Relaxed structures: BiOI on InSe

In the stack, the two sheets are strained by up to about 3% to share a cell.

The stack (Bi22I22In24O22Se24), relaxed in r2SCAN+rVV10:
114
Lattice="12.3224 0 0 -3.8926 13.8816 0 0 0 29.1577" pbc="T T F"
Se 2.066 1.147 7.021
Se 6.171 1.147 7.021
Se 10.28 1.147 7.021
Se 0.067 4.619 7.02
Se 4.175 4.619 7.021
Se 8.279 4.619 7.021
Se -1.935 8.089 7.022
Se 2.174 8.089 7.021
Se 6.282 8.089 7.023
Se 0.171 11.557 7.023
Se 4.279 11.557 7.021
Se 8.388 11.558 7.024
In 0.006 0.011 8.273
In 4.113 0.01 8.273
In 8.221 0.01 8.268
In 2.115 3.482 8.271
In 6.222 3.48 8.272
In 10.33 3.482 8.266
In 0.116 6.952 8.27
In 4.222 6.952 8.274
In 8.33 6.951 8.275
In -1.886 10.421 8.277
In 2.221 10.421 8.273
In 6.328 10.422 8.276
In 0.009 0.008 11.066
In 4.108 0.005 11.067
In 8.212 0.007 11.057
In 2.126 3.48 11.059
In 6.219 3.477 11.063
In 10.328 3.484 11.05
In 0.116 6.959 11.061
In 4.23 6.954 11.066
In 8.33 6.952 11.072
In -1.888 10.421 11.076
In 2.217 10.424 11.068
In 6.33 10.424 11.075
Se 6.161 1.139 12.315
Se 2.063 1.156 12.323
Se 10.269 1.153 12.291
Se 0.073 4.617 12.287
Se 4.18 4.624 12.32
Se 8.281 4.605 12.313
Se -1.931 8.079 12.331
Se 2.182 8.085 12.317
Se 6.287 8.09 12.334
Se 0.166 11.553 12.333
Se 4.273 11.562 12.321
Se 8.385 11.564 12.338
I 4.516 7.107 15.945
I 1.997 12.163 15.945
I 10.788 0.793 15.991
I 7.074 2.077 15.962
I 3.338 3.313 15.954
I -0.382 4.584 15.996
I 8.238 5.868 15.967
I 0.796 8.374 15.96
I 9.415 9.639 15.954
I 5.714 10.892 15.956
I -1.723 13.408 15.955
Bi 4.613 0.8 17.838
Bi 0.901 2.062 17.841
Bi 9.506 3.325 17.841
Bi 5.793 4.588 17.839
Bi 2.08 5.849 17.84
Bi -1.638 7.114 17.838
Bi 6.973 8.373 17.834
Bi 3.257 9.635 17.837
Bi -0.46 10.897 17.834
Bi 8.151 12.156 17.836
Bi 4.435 13.419 17.84
O 0.312 0.168 19.075
O 6.471 0.17 19.087
O 2.76 1.428 19.088
O 8.917 1.431 19.074
O 5.203 2.694 19.068
O 11.364 2.693 19.09
O 1.49 3.954 19.075
O 7.647 3.958 19.089
O 3.935 5.217 19.087
O 10.095 5.219 19.076
O 0.223 6.481 19.089
O 6.381 6.48 19.071
O 2.668 7.74 19.068
O 8.828 7.744 19.088
O -1.047 9.006 19.073
O 5.112 9.004 19.086
O 1.402 10.265 19.086
O 7.561 10.264 19.072
O -2.313 11.525 19.087
O 3.847 11.527 19.069
O 0.132 12.789 19.07
O 6.291 12.787 19.088
Bi 10.776 0.8 20.318
Bi 7.061 2.062 20.319
Bi 3.346 3.324 20.321
Bi -0.369 4.587 20.319
Bi 8.24 5.849 20.32
Bi 4.525 7.112 20.321
Bi 0.808 8.373 20.32
Bi 9.417 9.635 20.32
Bi 5.705 10.897 20.319
Bi 1.988 12.157 20.319
Bi -1.726 13.419 20.32
I 4.615 0.801 22.195
I 0.899 2.063 22.195
I 9.507 3.325 22.195
I 5.792 4.587 22.195
I 2.079 5.849 22.195
I -1.636 7.111 22.196
I 6.971 8.372 22.196
I 3.257 9.634 22.195
I -0.456 10.897 22.196
I 8.15 12.158 22.196
I 4.435 13.421 22.195
